Relaxed structures from a DFT study of Si substituting for Al at the coincidence interface of Al3Sc(111) with Ru(0001)

They can include metastable forms and reference structures, such as a clean host or a free molecule. Learned potentials proposed many of the starting structures, and made any amorphous part.

A periodic cell (Al53Ru52Sc18Si), relaxed in r2SCAN with the first 25 atoms held:
124
Lattice="8.6688 5.0049 0 -8.6688 5.0049 0 0 0 22.5399" pbc="T T T"
Ru -1.45 5.388 18.533
Ru 0.716 7.213 18.533
Ru -1.947 8.177 18.533
Ru -0.723 2.644 18.589
Ru -3.371 3.463 18.593
Ru 3.981 3.914 18.589
Ru -5.94 4.21 18.589
Ru 1.167 4.574 18.629
Ru 6.015 5.798 18.593
Ru -3.961 6.318 18.629
Ru 3.344 6.512 18.593
Ru 0.113 9.886 18.629
Ru 1.996 1.921 18.665
Al 3.461 2.65 20.705
Al -2.259 2.723 20.696
Al 0.632 2.825 20.705
Al 4.818 5.204 20.696
Al -6.774 5.293 20.705
Al 3.428 7.845 20.696
Al -0.73 5.262 20.84
Al -2.417 7.616 20.84
Al 0.465 7.9 20.84
Sc -3.724 5.145 20.895
Sc 7.648 5.263 20.895
Sc 2.064 5.365 20.895
Al 0.555 1.096 0.64
Al 2.003 3.586 0.642
Al -5.232 6.093 0.643
Al -3.775 3.569 0.672
Sc -0.88 3.574 0.66
Sc 4.865 3.59 0.662
Al -2.315 6.084 0.677
Al 0.551 6.119 0.676
Al 3.458 6.112 0.671
Al 6.311 6.099 0.673
Al -0.912 8.583 0.679
Sc 2.008 8.617 0.659
Al -0.891 1.929 3.032
Sc 1.997 1.925 3.012
Al -5.232 4.427 3.031
Al -2.327 4.422 3.041
Al 0.557 4.425 3.027
Al 3.448 4.423 3.036
Al 6.322 4.421 3.043
Al -3.784 6.931 3.029
Sc -0.891 6.93 3.03
Al 2 6.939 3.04
Sc 4.889 6.928 3.029
Al 0.553 9.433 3.028
Al -2.337 2.765 5.402
Al 0.553 2.767 5.398
Al 3.45 2.761 5.397
Al -6.674 5.26 5.393
Sc -3.787 5.261 5.401
Al -0.892 5.253 5.39
Sc 2.003 5.258 5.406
Al 4.895 5.261 5.414
Sc 7.78 5.272 5.405
Al -2.343 7.777 5.389
Al 0.562 7.767 5.389
Al 3.442 7.758 5.4
Al -5.229 6.057 7.749
Al -2.351 6.084 7.719
Al -0.875 8.634 7.744
Al 0.536 1.114 7.779
Al -3.819 3.593 7.766
Sc -0.918 3.638 7.773
Al 2.028 3.605 7.766
Sc 4.941 3.567 7.814
Al 0.572 6.074 7.755
Al 3.467 6.063 7.775
Al 6.35 6.13 7.774
Sc 1.978 8.564 7.764
Sc -0.944 6.938 10.023
Sc 2.068 1.933 10.071
Sc 4.896 6.964 10.112
Al -0.842 2.211 10.24
Al 3.673 4.329 10.217
Al 0.586 4.43 10.249
Al -2.66 4.638 10.206
Al 6.561 4.576 10.202
Al 1.954 6.702 10.201
Al 0.534 9.471 10.237
Al -5.512 4.28 10.263
Si -3.741 7.103 10.296
Ru -1.167 1.051 12.342
Ru 3.563 2.351 12.303
Ru 0.842 3.025 12.329
Ru -1.777 3.762 12.348
Ru 2.808 5.098 12.335
Ru -7.058 5.373 12.332
Ru 0.232 5.829 12.313
Ru -2.455 6.522 12.278
Ru -0.49 8.458 12.316
Ru 5.479 4.257 12.382
Ru -4.344 4.597 12.367
Ru 2.284 7.742 12.395
Ru 4.886 6.919 12.562
Ru 1.996 1.921 14.445
Ru -0.665 2.642 14.439
Ru 3.942 3.857 14.44
Ru 1.294 4.586 14.426
Ru -8.634 4.986 14.432
Ru -1.334 5.369 14.404
Ru -4.017 6.19 14.434
Ru 0.665 7.321 14.418
Ru -2.019 8.077 14.413
Ru -3.312 3.482 14.489
Ru -5.973 4.266 14.453
Ru 6.011 5.737 14.494
Ru 3.296 6.536 14.495
Ru -1.069 1.111 16.521
Ru 3.533 2.328 16.523
Ru 0.871 3.049 16.522
Ru -1.771 3.834 16.517
Ru 5.532 4.228 16.518
Ru -4.436 4.675 16.526
Ru 2.822 4.977 16.523
Ru -7.089 5.393 16.526
Ru 0.191 5.752 16.47
Ru -2.453 6.569 16.469
Ru 4.886 6.924 16.519
Ru 2.224 7.711 16.518
Ru -0.423 8.455 16.473

A periodic cell (Al53Ru52Sc18Si), relaxed in r2SCAN with the first 25 atoms held:
124
Lattice="8.6688 5.0049 0 -8.6688 5.0049 0 0 0 22.5399" pbc="T T T"
Ru -1.45 5.388 18.533
Ru 0.716 7.213 18.533
Ru -1.947 8.177 18.533
Ru -0.723 2.644 18.589
Ru -3.371 3.463 18.593
Ru 3.981 3.914 18.589
Ru -5.94 4.21 18.589
Ru 1.167 4.574 18.629
Ru 6.015 5.798 18.593
Ru -3.961 6.318 18.629
Ru 3.344 6.512 18.593
Ru 0.113 9.886 18.629
Ru 1.996 1.921 18.665
Al 3.461 2.65 20.705
Al -2.259 2.723 20.696
Al 0.632 2.825 20.705
Al 4.818 5.204 20.696
Al -6.774 5.293 20.705
Al 3.428 7.845 20.696
Al -0.73 5.262 20.84
Al -2.417 7.616 20.84
Al 0.465 7.9 20.84
Sc -3.724 5.145 20.895
Sc 7.648 5.263 20.895
Sc 2.064 5.365 20.895
Al 0.557 1.098 0.641
Al 2.006 3.587 0.643
Al -5.229 6.094 0.644
Al -3.771 3.571 0.672
Sc -0.876 3.576 0.661
Sc 4.868 3.591 0.66
Al -2.312 6.085 0.678
Al 0.555 6.12 0.678
Al 3.461 6.113 0.67
Al 6.314 6.101 0.674
Al -0.909 8.585 0.679
Sc 2.012 8.619 0.66
Al -0.885 1.935 3.035
Sc 2.002 1.929 3.014
Al -5.226 4.43 3.033
Al -2.322 4.425 3.043
Al 0.559 4.428 3.032
Al 3.451 4.428 3.033
Al 6.328 4.426 3.042
Al -3.778 6.935 3.031
Sc -0.885 6.934 3.03
Al 2.004 6.944 3.042
Sc 4.893 6.932 3.029
Al 0.558 9.438 3.029
Al -2.329 2.773 5.406
Al 0.555 2.773 5.402
Al 3.454 2.767 5.394
Al -6.669 5.264 5.393
Sc -3.779 5.266 5.411
Al -0.886 5.255 5.389
Sc 2.009 5.264 5.41
Al 4.901 5.269 5.403
Sc 7.785 5.275 5.409
Al -2.333 7.778 5.391
Al 0.569 7.771 5.39
Al 3.45 7.764 5.403
Al -2.367 6.107 7.74
Al 0.534 1.118 7.77
Al -3.815 3.611 7.772
Al 2.033 3.618 7.771
Sc 4.942 3.601 7.765
Sc -0.917 3.656 7.795
Al -5.23 6.081 7.766
Al 0.576 6.084 7.755
Al 3.478 6.077 7.782
Al 6.358 6.145 7.778
Al -0.871 8.633 7.764
Sc 1.987 8.573 7.761
Sc -0.919 6.874 10.037
Sc 2.006 1.934 10.068
Sc 4.931 7.014 10.115
Al -0.834 2.203 10.239
Al -5.493 4.332 10.223
Al 3.702 4.298 10.233
Al 6.564 4.54 10.201
Al 1.993 6.705 10.19
Al -3.804 6.911 10.23
Al 0.542 9.433 10.243
Al 0.644 4.434 10.257
Si -2.604 4.61 10.267
Ru -1.173 1.041 12.334
Ru 3.531 2.359 12.329
Ru 0.838 3.023 12.332
Ru -1.792 3.769 12.322
Ru -4.333 4.622 12.323
Ru 2.806 5.091 12.337
Ru -7.061 5.373 12.334
Ru 0.247 5.83 12.324
Ru -2.421 6.5 12.316
Ru -0.506 8.453 12.321
Ru 5.475 4.25 12.38
Ru 2.274 7.747 12.385
Ru 4.874 6.901 12.558
Ru 1.994 1.919 14.449
Ru -0.667 2.639 14.439
Ru 3.943 3.858 14.446
Ru -5.967 4.267 14.443
Ru 1.292 4.581 14.432
Ru -8.637 4.986 14.43
Ru -1.331 5.359 14.41
Ru -4.021 6.19 14.433
Ru 0.666 7.326 14.419
Ru -2.025 8.075 14.415
Ru -3.318 3.482 14.477
Ru 6.011 5.735 14.491
Ru 3.29 6.539 14.493
Ru -1.07 1.111 16.521
Ru 3.532 2.328 16.525
Ru 0.868 3.047 16.524
Ru -1.776 3.83 16.515
Ru 5.533 4.228 16.518
Ru -4.436 4.672 16.523
Ru 2.821 4.978 16.523
Ru -7.088 5.39 16.524
Ru 0.191 5.752 16.472
Ru -2.455 6.567 16.471
Ru 4.885 6.926 16.516
Ru 2.224 7.714 16.519
Ru -0.425 8.455 16.472

A slab (Al53Ru52Sc18Si), relaxed in r2SCAN with the first 25 atoms held:
124
Lattice="8.6688 5.0049 0 -8.6688 5.0049 0 0 0 33.41" pbc="T T F"
Ru -1.451 5.388 12.631
Ru 0.715 7.212 12.631
Ru -1.948 8.176 12.631
Ru -0.724 2.643 12.686
Ru -3.372 3.462 12.69
Ru 3.98 3.913 12.686
Ru -5.941 4.21 12.686
Ru 1.166 4.573 12.726
Ru 6.014 5.797 12.69
Ru -3.962 6.317 12.726
Ru 3.343 6.512 12.69
Ru 0.112 9.886 12.726
Ru 1.995 1.92 12.762
Al 3.46 2.649 14.802
Al -2.259 2.723 14.794
Al 0.631 2.825 14.802
Al 4.817 5.203 14.794
Al -6.775 5.292 14.802
Al 3.427 7.845 14.794
Al -0.731 5.261 14.937
Al -2.418 7.616 14.937
Al 0.465 7.899 14.937
Sc -3.725 5.145 14.993
Sc 7.647 5.262 14.993
Sc 2.063 5.365 14.993
Ru -1.111 1.146 6.503
Ru 3.547 2.308 6.502
Ru 0.882 3.063 6.501
Ru -1.789 3.835 6.504
Ru 5.547 4.231 6.504
Ru -4.45 4.615 6.504
Ru 2.883 4.991 6.504
Ru -7.11 5.382 6.501
Ru 0.206 5.763 6.5
Ru -2.447 6.547 6.5
Ru 4.885 6.921 6.505
Ru 2.226 7.691 6.505
Ru -0.441 8.453 6.5
Ru 1.996 1.917 8.514
Ru -0.673 2.674 8.518
Ru -3.346 3.463 8.524
Ru 3.986 3.849 8.519
Ru -5.995 4.233 8.518
Ru 1.317 4.597 8.515
Ru -1.354 5.377 8.508
Ru 6.005 5.769 8.523
Ru -4.012 6.169 8.516
Ru 3.327 6.527 8.523
Ru 0.674 7.295 8.507
Ru -2.001 8.094 8.507
Ru 0.013 9.999 8.515
Ru -1.085 1.122 10.612
Ru 3.532 2.323 10.616
Ru 0.874 3.05 10.616
Ru -1.798 3.832 10.609
Ru 5.548 4.246 10.609
Ru -4.445 4.656 10.614
Ru 2.841 4.984 10.613
Ru -7.094 5.389 10.616
Ru 0.192 5.745 10.581
Ru -2.46 6.573 10.581
Ru 4.884 6.925 10.595
Ru 2.233 7.689 10.608
Ru -0.419 8.456 10.58
Al 0.551 1.097 17.282
Al -3.778 3.568 17.307
Sc -0.881 3.572 17.296
Al 1.999 3.586 17.283
Sc 4.86 3.588 17.296
Al -5.236 6.093 17.282
Al -2.32 6.083 17.318
Al 0.549 6.118 17.318
Al 3.454 6.113 17.307
Al 6.306 6.1 17.309
Al -0.916 8.583 17.319
Sc 2.002 8.619 17.296
Sc 1.993 1.926 19.649
Al -0.896 1.93 19.669
Al -5.235 4.425 19.671
Al -2.331 4.42 19.682
Al 0.548 4.426 19.669
Al 3.439 4.425 19.671
Al 6.315 4.42 19.68
Al -3.788 6.929 19.667
Sc -0.897 6.929 19.669
Al 1.993 6.942 19.68
Sc 4.882 6.93 19.657
Al 0.547 9.433 19.668
Al -2.34 2.764 22.035
Al 0.544 2.764 22.03
Al 3.435 2.763 22.033
Al -6.678 5.264 22.032
Sc -3.791 5.266 22.039
Al -0.898 5.259 22.046
Sc 1.992 5.266 22.04
Al 4.878 5.263 22.036
Sc 7.769 5.265 22.037
Al -2.346 7.766 22.036
Al 0.549 7.767 22.035
Al 3.437 7.768 22.037
Al 0.515 1.071 24.413
Al -3.791 3.63 24.432
Sc -0.9 3.585 24.392
Al 1.99 3.63 24.432
Sc 4.877 3.6 24.372
Al -5.218 6.091 24.447
Al -2.378 6.085 24.442
Al 0.576 6.085 24.442
Al 3.415 6.09 24.449
Al 6.352 6.076 24.414
Al -0.901 8.62 24.422
Sc 1.989 8.606 24.371
Sc 1.909 1.941 26.717
Sc -0.903 6.937 26.724
Sc 4.953 6.947 26.718
Si -0.902 1.883 26.755
Al 6.37 4.441 26.869
Al -5.221 4.451 26.913
Al -2.36 4.479 26.886
Al 0.554 4.479 26.89
Al 3.414 4.452 26.907
Al -3.822 6.915 26.895
Al 2.018 6.916 26.898
Al 0.49 9.447 26.863

A slab (Al53Ru52Sc18Si), relaxed in r2SCAN with the first 25 atoms held:
124
Lattice="8.6688 5.0049 0 -8.6688 5.0049 0 0 0 33.41" pbc="T T F"
Ru -1.451 5.388 12.631
Ru 0.715 7.212 12.631
Ru -1.948 8.176 12.631
Ru -0.724 2.643 12.686
Ru -3.372 3.462 12.69
Ru 3.98 3.913 12.686
Ru -5.941 4.21 12.686
Ru 1.166 4.573 12.726
Ru 6.014 5.797 12.69
Ru -3.962 6.317 12.726
Ru 3.343 6.512 12.69
Ru 0.112 9.886 12.726
Ru 1.995 1.92 12.762
Al 3.46 2.649 14.802
Al -2.259 2.723 14.794
Al 0.631 2.825 14.802
Al 4.817 5.203 14.794
Al -6.775 5.292 14.802
Al 3.427 7.845 14.794
Al -0.731 5.261 14.937
Al -2.418 7.616 14.937
Al 0.465 7.899 14.937
Sc -3.725 5.145 14.993
Sc 7.647 5.262 14.993
Sc 2.063 5.365 14.993
Ru -1.111 1.146 6.503
Ru 3.547 2.308 6.502
Ru 0.882 3.063 6.501
Ru -1.789 3.835 6.504
Ru 5.547 4.231 6.504
Ru -4.45 4.615 6.504
Ru 2.883 4.991 6.504
Ru -7.111 5.382 6.5
Ru 0.207 5.763 6.5
Ru -2.447 6.547 6.5
Ru 4.885 6.921 6.505
Ru 2.225 7.691 6.505
Ru -0.441 8.453 6.5
Ru 1.996 1.917 8.514
Ru -0.673 2.674 8.518
Ru -3.346 3.463 8.524
Ru 3.986 3.849 8.519
Ru -5.995 4.233 8.517
Ru 1.317 4.597 8.515
Ru -1.354 5.377 8.508
Ru 6.005 5.769 8.523
Ru -4.012 6.169 8.516
Ru 3.328 6.527 8.523
Ru 0.674 7.295 8.507
Ru -2.001 8.094 8.507
Ru 0.014 9.999 8.514
Ru -1.085 1.122 10.612
Ru 3.532 2.323 10.616
Ru 0.874 3.05 10.616
Ru -1.798 3.832 10.609
Ru 5.547 4.246 10.609
Ru -4.445 4.656 10.614
Ru 2.841 4.984 10.613
Ru -7.094 5.389 10.616
Ru 0.192 5.745 10.581
Ru -2.46 6.573 10.581
Ru 4.884 6.925 10.595
Ru 2.233 7.689 10.608
Ru -0.419 8.456 10.58
Al 0.552 1.097 17.28
Al -3.779 3.571 17.309
Sc -0.882 3.574 17.297
Al 2 3.586 17.281
Sc 4.861 3.589 17.296
Al -5.235 6.093 17.283
Al -2.321 6.083 17.32
Al 0.549 6.118 17.318
Al 3.456 6.114 17.306
Al 6.307 6.101 17.309
Al -0.916 8.582 17.318
Sc 2.004 8.619 17.296
Sc 1.993 1.927 19.646
Al -0.897 1.931 19.668
Al -5.231 4.428 19.675
Al -2.337 4.426 19.692
Al 0.548 4.428 19.666
Al 3.442 4.426 19.667
Al 6.314 4.418 19.682
Al -3.786 6.927 19.673
Sc -0.894 6.931 19.668
Al 1.996 6.949 19.682
Sc 4.884 6.93 19.658
Al 0.549 9.433 19.666
Al -2.344 2.762 22.038
Al 0.546 2.764 22.021
Al 3.429 2.767 22.015
Al -6.685 5.27 22.017
Al -0.898 5.268 22.042
Sc 1.995 5.267 22.031
Al 4.882 5.258 22.045
Sc 7.771 5.264 22.031
Al -2.34 7.766 22.038
Al 0.555 7.771 22.041
Al 3.44 7.768 22.037
Sc -3.809 5.277 22.088
Al 0.498 1.08 24.401
Sc 4.847 3.53 24.374
Sc -0.886 3.591 24.37
Al 1.98 3.649 24.396
Si -5.174 6.067 24.41
Al 0.589 6.104 24.439
Al 3.422 6.087 24.439
Al 6.343 6.062 24.438
Al -0.894 8.627 24.437
Sc 2.035 8.664 24.375
Al -3.764 3.614 24.453
Al -2.345 6.072 24.459
Sc 2.052 1.901 26.588
Sc -0.875 6.932 26.728
Sc 4.9 6.926 26.727
Al -0.867 1.886 26.87
Al -5.17 4.43 26.918
Al -2.333 4.433 26.909
Al 0.603 4.436 26.876
Al 3.428 4.436 26.864
Al 6.362 4.433 26.897
Al -3.749 6.889 26.915
Al 2.014 6.911 26.894
Al 0.544 9.451 26.865

A slab (Al53Ru52Sc18Si), relaxed in r2SCAN with the first 25 atoms held:
124
Lattice="8.6688 5.0049 0 -8.6688 5.0049 0 0 0 33.41" pbc="T T F"
Ru -1.451 5.388 12.631
Ru 0.715 7.212 12.631
Ru -1.948 8.176 12.631
Ru -0.724 2.643 12.686
Ru -3.372 3.462 12.69
Ru 3.98 3.913 12.686
Ru -5.941 4.21 12.686
Ru 1.166 4.573 12.726
Ru 6.014 5.797 12.69
Ru -3.962 6.317 12.726
Ru 3.343 6.512 12.69
Ru 0.112 9.886 12.726
Ru 1.995 1.92 12.762
Al 3.46 2.649 14.802
Al -2.259 2.723 14.794
Al 0.631 2.825 14.802
Al 4.817 5.203 14.794
Al -6.775 5.292 14.802
Al 3.427 7.845 14.794
Al -0.731 5.261 14.937
Al -2.418 7.616 14.937
Al 0.465 7.899 14.937
Sc -3.725 5.145 14.993
Sc 7.647 5.262 14.993
Sc 2.063 5.365 14.993
Si -0.675 2.689 4.915
Ru -1.155 0.996 6.454
Ru 3.528 2.298 6.499
Ru 1.034 3.105 6.452
Ru -1.901 3.948 6.453
Ru 5.551 4.254 6.503
Ru -4.445 4.632 6.503
Ru 2.887 4.983 6.505
Ru -7.093 5.353 6.497
Ru 0.223 5.796 6.497
Ru -2.432 6.532 6.499
Ru 4.851 6.922 6.503
Ru 2.223 7.689 6.503
Ru -0.454 8.457 6.5
Ru 1.995 1.901 8.517
Ru -0.676 2.676 8.507
Ru -3.357 3.458 8.528
Ru 3.986 3.843 8.521
Ru -5.998 4.225 8.518
Ru 1.314 4.61 8.52
Ru -8.643 4.991 8.518
Ru -1.339 5.382 8.51
Ru 5.991 5.783 8.525
Ru -4.009 6.175 8.519
Ru 3.323 6.534 8.525
Ru 0.679 7.298 8.509
Ru -2.007 8.095 8.51
Ru -1.085 1.128 10.603
Ru 3.533 2.323 10.617
Ru 0.868 3.049 10.608
Ru -1.794 3.83 10.603
Ru 5.546 4.249 10.608
Ru -4.448 4.659 10.614
Ru 2.843 4.987 10.614
Ru -7.095 5.393 10.628
Ru 0.188 5.743 10.593
Ru -2.46 6.574 10.58
Ru 4.886 6.926 10.607
Ru 2.234 7.69 10.618
Ru -0.42 8.455 10.58
Al 0.55 1.096 17.281
Al -3.78 3.567 17.305
Sc -0.882 3.571 17.299
Al 1.998 3.585 17.282
Sc 4.858 3.589 17.294
Al -5.237 6.093 17.28
Al -2.32 6.083 17.316
Al 0.548 6.117 17.317
Al 3.454 6.112 17.306
Al 6.306 6.098 17.308
Al -0.917 8.581 17.319
Sc 2.003 8.618 17.294
Sc 1.99 1.924 19.649
Al -0.898 1.925 19.674
Al -5.236 4.424 19.665
Al -2.333 4.417 19.683
Al 0.547 4.421 19.671
Al 3.436 4.424 19.664
Al 6.312 4.42 19.679
Al -3.79 6.924 19.66
Sc -0.898 6.923 19.669
Al 1.992 6.938 19.673
Sc 4.882 6.929 19.658
Al 0.546 9.432 19.667
Al -2.336 2.76 22.044
Al 0.537 2.759 22.041
Al 3.43 2.757 22.024
Al -6.681 5.273 22.039
Sc -3.796 5.26 22.036
Sc 1.992 5.26 22.036
Al 4.878 5.272 22.043
Sc 7.768 5.254 22.041
Al -2.354 7.759 22.023
Al 0.553 7.761 22.021
Al 3.438 7.763 22.026
Al -0.9 5.255 22.053
Sc 2 8.597 24.348
Al 0.523 1.063 24.439
Al -3.781 3.603 24.429
Al 1.976 3.604 24.429
Sc 4.864 3.59 24.35
Al -2.38 6.095 24.42
Al 0.573 6.098 24.418
Al 6.341 6.069 24.441
Al -0.902 8.604 24.406
Sc -0.901 3.581 24.451
Al -5.21 6.082 24.454
Al 3.402 6.08 24.458
Sc 1.936 1.956 26.747
Sc -0.905 6.961 26.708
Sc 4.924 6.96 26.746
Al 6.313 4.394 26.838
Al -2.475 4.58 26.785
Al 0.669 4.584 26.786
Al 0.546 9.401 26.831
Al -5.251 4.466 26.907
Al 3.443 4.468 26.904
Al -3.82 6.96 26.896
Al 2.014 6.962 26.9
